Relaxed structures: amorphous Mo72Ti16Si12

A learned potential made each cell by melting and quenching, and DFT then relaxed it at 0 K.

A cell of the glass, with its volume free (72 Mo, 12 Si and 16 Ti atoms), relaxed in r2SCAN:
100
Lattice="11.6514 0 0 0 11.6514 0 0 0 11.6514" pbc="T T T"
Mo 2.214 2.375 0.111
Ti 9.371 10.112 0.16
Mo 0.05 0.473 0.278
Mo 1.746 8.284 0.283
Mo 9.257 1.863 0.543
Mo 1.337 5.189 0.455
Mo 4.556 8.773 0.472
Si 7.181 8.683 1.044
Mo 10.521 4.756 1.111
Mo 5.841 6.473 1.179
Mo 6.899 11.208 1.201
Mo 4.511 1.676 1.251
Si 5.809 3.876 1.331
Mo 9.153 7.088 1.296
Mo 0.039 9.82 1.634
Si 4.334 10.901 1.617
Mo 3.425 4.476 1.737
Mo 0.375 2.604 1.798
Si 0.272 6.981 2.03
Mo 7.964 4.601 2.137
Mo 1.774 0.268 2.338
Mo 7.377 1.931 2.542
Mo 3.036 6.923 2.486
Ti 10.091 0.229 2.628
Mo 2.537 9.455 2.723
Mo 8.715 9.48 2.964
Si 2.7 2.479 3.123
Mo 10.056 3.04 3.136
Ti 5.471 8.926 3.054
Ti 0.802 4.75 3.437
Mo 7.643 7.214 3.426
Mo 5.29 2.927 3.625
Mo 5.412 5.596 3.597
Mo 9.949 5.879 3.722
Si 7.481 11.437 3.704
Mo 4.947 0.134 3.756
Mo 10.821 8.486 3.849
Mo 7.973 3.841 4.545
Mo 3.239 4.61 4.587
Mo 1.514 7.372 4.59
Ti 0.201 10.865 4.622
Mo 0.683 1.937 4.739
Si 2.611 11.574 4.864
Mo 9.562 1.466 5.198
Mo 3.57 9.093 5.154
Mo 6.499 9.792 5.417
Mo 3.844 2.138 5.539
Si 10.684 3.946 5.485
Mo 6.134 7.213 5.489
Ti 6.798 1.332 5.628
Mo 9.075 10.679 5.582
Ti 8.951 8.155 5.729
Mo 11.33 6.446 5.928
Mo 5.857 4.165 6.083
Mo 3.72 6.502 6.071
Mo 8.678 5.689 6.2
Ti 1.474 4.324 6.474
Mo 4.549 11.355 6.546
Ti 11.279 9.085 6.707
Si 8.086 3.201 7.091
Ti 2.183 1.359 7.208
Mo 2.065 10.086 7.16
Mo 11.289 11.533 7.286
Ti 11.087 2.347 7.62
Mo 3.801 3.841 7.621
Mo 1.62 7.567 7.597
Mo 8.672 0.813 7.708
Si 5.692 6.087 7.709
Ti 4.722 8.573 7.65
Mo 6.766 10.622 7.822
Mo 7.455 7.982 7.936
Mo 5.636 1.539 7.968
Mo 10.955 4.845 8.076
Mo 10.201 7.298 8.458
Mo 8.086 5.464 8.639
Mo 9.317 9.755 8.806
Mo 3.418 6.026 8.853
Mo 3.551 11.026 8.95
Ti 6.076 3.895 9.055
Mo 1.813 3.541 9.219
Mo 1.164 0.836 9.511
Ti 8.863 3.005 9.559
Ti 0.454 9.636 9.629
Mo 10.269 0.532 9.814
Mo 1.021 6.401 9.831
Mo 3.226 8.556 9.808
Mo 3.896 1.898 9.883
Mo 5.693 6.861 10.069
Mo 7.774 0.25 10.177
Mo 6.592 9.394 10.263
Si 10.035 5.459 10.362
Mo 11.378 3.162 10.603
Mo 8.309 7.545 10.581
Mo 5.206 11.437 10.81
Mo 4.395 4.205 10.933
Mo 10.897 7.857 11.227
Mo 6.649 2.236 11.303
Ti 7.579 4.892 11.275
Si 3.506 6.498 11.536
Mo 2.589 11.003 11.499

A cell of the glass, with its volume free (72 Mo, 12 Si and 16 Ti atoms), relaxed in r2SCAN:
100
Lattice="11.6258 0 0 0 11.6258 0 0 0 11.6258" pbc="T T T"
Ti 9.437 9.346 0.055
Mo 5.929 8.913 0.247
Ti 7.475 0.158 0.415
Mo 0.238 2.729 0.496
Mo 6.018 6.075 0.598
Si 3.946 4.785 0.655
Mo 2.891 1.593 0.818
Mo 1.479 5.728 0.796
Mo 0.351 0.026 0.98
Mo 7.243 2.952 1.023
Mo 8.607 5.129 1.02
Mo 10.424 7.062 1.105
Si 5.294 1.377 1.215
Mo 3.164 8.113 1.504
Si 7.915 7.654 1.608
Mo 4.71 10.69 1.696
Mo 9.661 1.822 1.831
Si 9.638 10.938 2.009
Mo 10.963 4.338 2.114
Mo 0.324 9.226 2.065
Ti 2.175 3.997 2.371
Mo 7.31 10.048 2.44
Mo 5.113 3.544 2.622
Mo 2.221 10.851 2.679
Mo 5.582 8.095 2.893
Mo 0.971 1.948 3.037
Mo 3.849 6.036 2.971
Mo 6.67 0.889 3.193
Mo 6.709 5.761 3.198
Mo 0.676 6.818 3.226
Mo 3.748 1.284 3.387
Mo 9.432 5.844 3.391
Mo 9.612 8.641 3.437
Mo 7.856 3.391 3.494
Mo 11.386 11.564 3.684
Mo 2.741 8.508 3.951
Ti 10.174 2.584 4.321
Mo 8.749 0.135 4.44
Mo 4.575 10.335 4.419
Mo 0.443 4.486 4.733
Mo 3.04 3.427 4.763
Ti 0.321 9.149 4.97
Mo 7.2 9.61 5.029
Mo 5.704 2.702 5.261
Mo 5.397 5.135 5.322
Mo 7.764 7.147 5.338
Ti 2.595 6.071 5.41
Ti 10.508 6.56 5.546
Mo 5.1 7.647 5.452
Mo 1.885 11.091 5.534
Si 6.136 0.33 5.601
Si 0.976 1.901 5.575
Ti 8.274 4.574 5.771
Ti 10.575 0.087 6.24
Ti 3.504 1.196 6.42
Mo 8.082 1.974 6.366
Mo 9.586 9.057 6.418
Mo 2.868 8.949 6.633
Mo 10.655 2.978 6.8
Mo 5.089 10.198 7.03
Mo 0.906 7.166 7.098
Mo 1.598 3.78 7.276
Mo 4.029 4.069 7.26
Mo 7.856 11.172 7.268
Mo 0.315 9.774 7.63
Mo 6.665 5.934 7.71
Mo 7.097 8.495 7.717
Mo 4.017 6.979 7.913
Mo 0.791 1.016 7.987
Mo 6.364 3.488 7.97
Si 11.133 5.253 7.988
Mo 9.145 6.813 8.021
Mo 5.513 1.055 8.114
Si 9.657 1.246 8.363
Ti 9.001 3.852 8.546
Mo 2.688 11.075 8.622
Mo 9.576 10.331 8.968
Ti 3.3 2.17 9.129
Si 2.037 8.497 9.16
Ti 1.65 5.849 9.29
Mo 4.472 9.323 9.317
Mo 11.012 7.705 9.435
Mo 11.596 3.113 9.464
Mo 7.51 1.635 9.74
Mo 4.573 4.995 9.665
Si 5.95 7.26 9.828
Ti 7.027 10.125 9.788
Mo 0.348 10.31 10.185
Ti 7.445 4.833 10.297
Si 1.43 0.998 10.478
Mo 4.852 0.05 10.607
Mo 8.346 7.359 10.573
Mo 10.313 0.695 10.718
Mo 10.719 5.282 10.707
Mo 2.222 3.827 10.796
Mo 5.291 2.852 10.873
Mo 3.581 7.182 10.867
Si 9.341 3.064 11.104
Ti 0.889 7.921 11.431
Mo 2.715 10.147 11.465

A cell of the glass, with its volume free (72 Mo, 12 Si and 16 Ti atoms), relaxed in r2SCAN:
100
Lattice="11.6285 0 0 0 11.6285 0 0 0 11.6285" pbc="T T T"
Mo 5.541 1.28 0.126
Si 0.488 10.268 0.102
Mo 3.126 10.887 0.272
Mo 11.174 7.771 0.57
Mo 4.496 8.634 0.641
Mo 10.319 0.572 0.803
Mo 9.995 5.162 0.806
Mo 3.27 1.999 0.942
Mo 5.772 6.193 1.348
Mo 5.806 10.736 1.321
Mo 6.015 3.436 1.432
Mo 3.368 4.429 1.539
Ti 0.748 3.244 1.566
Mo 1.266 6.064 1.567
Mo 1.979 8.661 1.81
Si 9.721 2.885 1.931
Ti 8.828 7.409 1.945
Mo 8.308 10.324 2.045
Ti 7.495 1.316 2.145
Mo 1.331 0.243 2.327
Mo 10.917 9.806 2.391
Mo 7.833 4.584 2.821
Mo 6.337 8.586 2.757
Mo 3.908 6.931 2.904
Mo 4.52 1.065 3
Mo 10.737 4.947 3.189
Mo 3.766 10.089 3.243
Mo 9.786 0.663 3.356
Si 2.505 2.597 3.367
Mo 11.441 7.391 3.535
Mo 4.904 4.188 3.581
Si 6.41 10.929 3.808
Mo 0.018 2.419 3.995
Si 1.289 9.746 3.971
Mo 1.921 4.954 4.056
Mo 6.525 6.532 4.132
Mo 9.285 9.244 4.338
Mo 6.507 2.154 4.43
Mo 9.009 3.175 4.656
Mo 2.314 0.48 4.761
Mo 8.941 6.274 4.849
Mo 2.173 7.511 4.772
Mo 11.286 11.322 4.999
Ti 4.866 8.646 5.138
Mo 8.239 0.303 5.332
Si 4.276 5.902 5.308
Mo 3.758 3.025 5.65
Ti 5.004 0.129 5.725
Ti 11.279 4.997 5.681
Ti 6.579 4.403 5.753
Mo 7.299 9.253 5.801
Mo 11.536 8.537 6.044
Mo 2.683 9.976 6.15
Mo 1.112 2.492 6.174
Mo 2.213 5.391 6.722
Mo 10.226 1.494 6.837
Si 7.853 2.495 6.882
Mo 6.744 6.556 7.057
Mo 9.313 7.575 7.107
Mo 9.607 10.231 7.091
Si 2.947 0.836 7.291
Ti 9.146 4.783 7.285
Mo 4.175 7.427 7.341
Mo 0.595 11.059 7.303
Mo 5.331 2.184 7.543
Ti 7.457 0.051 7.814
Si 4.812 4.87 7.806
Mo 1.844 8.251 7.826
Mo 4.521 10.48 7.876
Mo 2.855 3.304 8.274
Mo 11.454 6.549 8.333
Mo 6.598 8.751 8.269
Mo 0.136 4.091 8.396
Mo 0.841 1.679 8.798
Mo 7.152 4.326 8.841
Mo 9.249 2.288 9.105
Ti 2.722 5.92 9.166
Mo 11.09 8.989 9.217
Si 8.493 9.879 9.376
Mo 1.945 10.749 9.444
Si 6.67 1.845 9.59
Ti 8.721 7.214 9.646
Ti 10.562 11.599 9.615
Ti 3.991 8.714 9.694
Mo 3.734 1.237 9.763
Mo 5.631 6.584 9.8
Si 9.545 4.737 9.908
Mo 5.905 10.856 10.059
Ti 4.932 3.888 10.352
Mo 1.645 8.173 10.676
Mo 2.095 3.669 10.76
Mo 0.366 5.63 10.765
Ti 10.941 2.879 10.962
Mo 8.039 0.157 11.099
Mo 1.18 1.041 11.293
Mo 7.013 8.707 11.384
Mo 8.04 2.955 11.474
Ti 7.526 5.554 11.474
Mo 9.595 9.533 11.548
Mo 3.395 6.462 11.571

A cell of the glass, with its volume free (72 Mo, 12 Si and 16 Ti atoms), relaxed in r2SCAN:
100
Lattice="11.6414 0 0 0 11.6414 0 0 0 11.6414" pbc="T T T"
Mo 5.519 9.175 0.121
Si 2.153 2.814 0.52
Mo 9.081 3.56 0.827
Si 8.499 1.147 1.012
Mo 4.232 1.455 1.03
Mo 0.151 4.371 1.025
Mo 7.031 4.987 1.102
Ti 3.128 10.121 1.133
Si 5.057 6.435 1.199
Mo 9.945 6.27 1.343
Ti 7.629 8.09 1.281
Mo 11.224 1.662 1.375
Mo 2.514 5.345 1.412
Mo 6.291 11.341 1.518
Mo 0.341 10.459 1.629
Mo 1.115 7.726 1.903
Mo 4.598 3.845 2.034
Mo 9.29 10.701 1.959
Si 10.34 8.542 2.099
Mo 2.139 0.704 2.232
Mo 3.515 7.868 2.466
Ti 6.618 2.188 2.595
Mo 1.594 2.963 3.097
Si 8.26 5.984 3.072
Mo 5.462 9.481 3.232
Ti 10.031 4.013 3.419
Mo 8.913 1.557 3.568
Mo 6.024 6.913 3.566
Ti 4.544 0.153 3.684
Mo 11.488 0.54 3.76
Mo 0.902 5.211 3.773
Mo 8.419 8.544 3.783
Mo 2.351 10.11 3.912
Mo 3.702 5.47 4.049
Ti 10.612 6.846 3.96
Mo 4.16 2.549 4.247
Mo 11.499 9.297 4.235
Ti 6.651 4.35 4.33
Mo 7.154 11.142 4.368
Si 1.659 7.558 4.49
Si 9.544 10.741 4.453
Mo 4.064 8.104 5.065
Mo 2.033 0.781 5.247
Mo 11.214 2.401 5.547
Si 8.751 3.282 5.636
Mo 8.372 6.264 5.558
Mo 6.502 1.771 5.75
Ti 1.971 3.606 5.755
Ti 6.602 8.727 5.89
Mo 11.085 4.97 5.991
Si 5.762 6.338 6.111
Mo 9.303 0.727 6.236
Mo 4.57 4.117 6.199
Mo 4.725 10.692 6.212
Mo 11.573 10.936 6.308
Ti 9.318 9.049 6.382
Mo 2.548 6.243 6.528
Mo 11.614 7.579 6.632
Mo 2.06 9.347 6.56
Mo 3.84 1.559 6.834
Si 7.194 11.097 6.892
Mo 7.049 4.383 7.203
Mo 4.324 7.982 7.65
Mo 1.197 2.104 7.931
Mo 9.339 5.656 7.907
Mo 10.058 3.082 7.998
Si 2.955 3.859 8.109
Mo 7.827 1.774 8.229
Mo 7.288 7.202 8.186
Mo 2.468 11.472 8.196
Mo 0.591 5.035 8.266
Mo 10.903 0.686 8.488
Mo 5.369 3.025 8.641
Mo 4.75 5.633 8.592
Mo 5.603 0.531 8.651
Ti 5.936 9.651 8.746
Ti 0.186 9.875 8.747
Mo 8.861 10.371 8.704
Mo 1.727 7.368 8.844
Mo 10.344 7.745 8.966
Mo 3.13 9.394 9.69
Mo 3.334 1.981 9.934
Ti 7.408 4.398 9.891
Mo 10.392 4.735 10.204
Mo 2.022 4.695 10.324
Si 7.734 8.667 10.256
Mo 9.108 2.062 10.383
Ti 0.151 2.534 10.488
Mo 5.947 6.858 10.508
Mo 4.529 11.317 10.748
Mo 8.715 6.41 10.816
Mo 7.648 11.061 10.93
Mo 1.596 0.259 10.976
Mo 4.585 4.43 11.149
Mo 0.333 6.571 11.143
Mo 0.904 9.109 11.077
Ti 10.486 11.495 11.084
Ti 6.365 2.029 11.239
Mo 3.207 7.251 11.179
Mo 9.979 8.954 11.305

A cell of the glass, with its volume free (72 Mo, 12 Si and 16 Ti atoms), relaxed in r2SCAN:
100
Lattice="11.63 0 0 0 11.63 0 0 0 11.63" pbc="T T T"
Ti 2.106 9.143 0.092
Ti 11.457 2.017 0.239
Mo 6.872 3.167 0.396
Mo 4.942 8.347 0.437
Mo 4.763 1.25 0.508
Mo 0.979 6.381 0.696
Mo 10.949 8.995 0.744
Mo 5.312 5.342 0.891
Mo 6.408 10.884 0.882
Mo 8.327 5.617 1.614
Mo 0.6 11.171 1.55
Mo 9.343 11.571 1.575
Mo 3.427 10.5 1.709
Mo 9.17 2.812 1.929
Mo 0.232 4.103 1.891
Si 2.806 4.81 1.871
Ti 8.417 8.826 1.861
Mo 2.293 1.924 2.044
Si 10.575 6.768 2.106
Si 6.921 1.449 2.28
Ti 3.369 7.459 2.262
Mo 4.667 3.025 2.472
Mo 6.349 6.975 2.585
Mo 1.073 8.72 2.824
Si 5.616 9.424 2.859
Mo 11.348 1.71 3
Ti 6.964 3.99 3.242
Mo 4.724 0.272 3.266
Mo 1.098 5.945 3.536
Mo 10.482 10.636 3.494
Mo 9.835 4.684 3.629
Mo 7.592 11.022 3.642
Mo 4.295 5.476 3.796
Ti 1.805 0.192 3.976
Ti 8.978 1.732 4.297
Mo 10.011 7.768 4.322
Mo 3.216 9.772 4.36
Mo 3.402 2.428 4.735
Mo 7.58 8.532 4.749
Mo 6.132 1.749 4.79
Ti 4.856 7.837 4.775
Ti 0.544 3.319 4.886
Ti 6.923 6.033 5.051
Mo 0.207 9.392 5.206
Mo 2.289 7.311 5.315
Si 11.358 0.685 5.365
Si 5.295 4.071 5.529
Mo 5.896 10.323 5.517
Mo 2.558 4.584 5.839
Mo 9.218 10.967 5.839
Mo 11.581 6.348 5.991
Si 10.091 4.323 6.086
Mo 4.054 0.278 6.242
Ti 7.721 3.523 6.231
Si 1.875 10.771 6.418
Mo 8.779 6.518 6.687
Si 3.697 8.904 6.832
Mo 7.23 0.802 6.858
Mo 1.963 1.747 6.89
Ti 4.331 6.125 6.907
Mo 9.939 8.762 7.023
Ti 10.04 2.018 7.081
Mo 6.106 7.912 7.306
Mo 5.206 2.456 7.508
Mo 0.473 4.02 7.663
Mo 1.043 8.585 7.656
Ti 11.367 11.228 7.765
Mo 6.495 4.978 7.886
Mo 7.643 9.744 7.852
Mo 1.958 6.18 8.146
Mo 5.086 10.661 8.196
Si 10.909 6.688 8.534
Mo 9.469 4.628 8.551
Ti 3.158 4.031 8.77
Mo 8.991 11.619 8.814
Mo 2.209 10.608 8.958
Mo 7.734 2.686 9.053
Mo 8.185 7.306 9.106
Mo 1.201 1.866 9.345
Mo 3.682 8.352 9.312
Mo 3.73 1.297 9.382
Mo 10.383 2.227 9.482
Mo 10.545 9.153 9.539
Mo 6.468 0.475 9.83
Mo 5.421 6.416 9.763
Mo 6.223 9.126 10.028
Mo 0.987 7.626 10.141
Mo 0.498 4.68 10.189
Mo 5.116 3.513 10.284
Mo 7.551 5.117 10.501
Mo 11.127 11.361 10.732
Si 4.266 10.626 10.785
Mo 8.508 9.889 10.965
Mo 3.15 6.178 11.08
Mo 9.914 6.844 11.135
Mo 8.529 1.25 11.316
Mo 2.215 0.434 11.355
Ti 9.657 4.075 11.408
Mo 2.603 3.295 11.466
Si 7.268 7.352 11.621

A cell of the glass, with its volume free (72 Mo, 12 Si and 16 Ti atoms), relaxed in r2SCAN:
100
Lattice="11.6087 0 0 0 11.6087 0 0 0 11.6087" pbc="T T T"
Mo 7.218 7.536 0.13
Ti 11.098 2.257 0.18
Mo 2.748 2.198 0.309
Mo 1.246 9.056 0.265
Mo 8.388 10.375 0.371
Mo 9.887 8.476 0.997
Mo 7.209 4.634 1.239
Mo 10.996 11.227 1.222
Mo 4.86 0.992 1.333
Ti 2.615 6.264 1.325
Mo 5.445 9.801 1.26
Mo 8.519 1.687 1.433
Si 10.015 4.242 1.415
Mo 2.515 10.987 1.433
Mo 11.471 6.523 1.494
Mo 1.117 3.783 1.621
Si 1.061 1.335 1.922
Mo 4.347 4.248 1.875
Mo 5.575 6.999 2.034
Mo 8.654 6.309 2.449
Si 3.315 8.583 2.36
Si 7.636 8.799 2.462
Mo 6.927 11.379 2.52
Mo 0.553 9.074 2.72
Mo 6.251 2.623 2.889
Mo 10.574 2.075 3.02
Ti 3.262 1.948 3.099
Mo 9.584 10.714 3.212
Mo 8.594 3.718 3.549
Si 2.446 4.555 3.493
Mo 11.125 4.98 3.735
Si 1.28 6.811 3.662
Si 6.253 5.017 3.768
Mo 3.524 10.876 3.8
Mo 9.781 7.973 3.917
Mo 1.049 11.473 3.883
Mo 4 6.437 3.967
Mo 5.268 9.077 4.064
Mo 1.099 2.721 4.51
Mo 5.546 0.843 4.596
Mo 8.372 1.202 4.563
Mo 6.935 7.344 4.627
Mo 4.342 3.601 4.909
Mo 7.569 10.022 4.866
Mo 2.366 8.589 4.997
Si 10.827 0.824 5.339
Mo 11.345 9.314 5.322
Mo 8.621 5.554 5.352
Si 2.953 1.254 5.655
Ti 2.226 5.532 5.839
Mo 7.077 3.115 5.855
Mo 10.326 3.605 5.854
Mo 11.39 6.715 5.875
Mo 4.397 7.754 6.347
Mo 4.407 10.725 6.304
Mo 5.714 5.498 6.373
Mo 9.41 10.614 6.434
Ti 1.554 10.612 6.57
Si 7.128 0.329 6.716
Ti 8.737 7.705 6.721
Mo 0.78 2.111 7.037
Mo 5.056 1.868 7.083
Mo 9.311 1.694 7.293
Ti 6.619 9.296 7.29
Mo 3.064 3.399 7.503
Mo 1.452 7.665 7.691
Ti 8.21 4.651 8.037
Mo 10.703 8.914 8.021
Mo 1.056 5.026 8.2
Mo 10.382 6.02 8.18
Ti 2.779 0.498 8.256
Mo 11.279 0.113 8.364
Ti 3.7 6.177 8.384
Mo 3.888 9.202 8.481
Mo 5.505 4.229 8.638
Mo 5.581 11.43 8.685
Mo 7.237 2.163 8.847
Mo 10.43 3.303 8.948
Mo 6.145 7.186 8.95
Mo 8.368 10.83 8.963
Mo 1.429 9.724 9.307
Mo 1.3 2.482 9.567
Mo 8.7 8.208 9.69
Ti 4.418 1.954 9.779
Mo 6.254 9.532 10.192
Si 7.128 5.26 10.301
Ti 11.325 7.521 10.305
Mo 9.661 0.816 10.361
Mo 3.053 4.285 10.384
Mo 2.128 6.855 10.407
Si 10.593 10.012 10.478
Mo 1.022 0.195 10.812
Ti 0.213 4.809 10.849
Ti 3.804 11.022 10.769
Mo 8.65 3.262 10.859
Mo 9.424 5.88 11.052
Ti 6.744 0.588 11.155
Mo 4.875 5.812 11.173
Ti 4.1 8.282 11.222
Mo 5.779 3.211 11.401
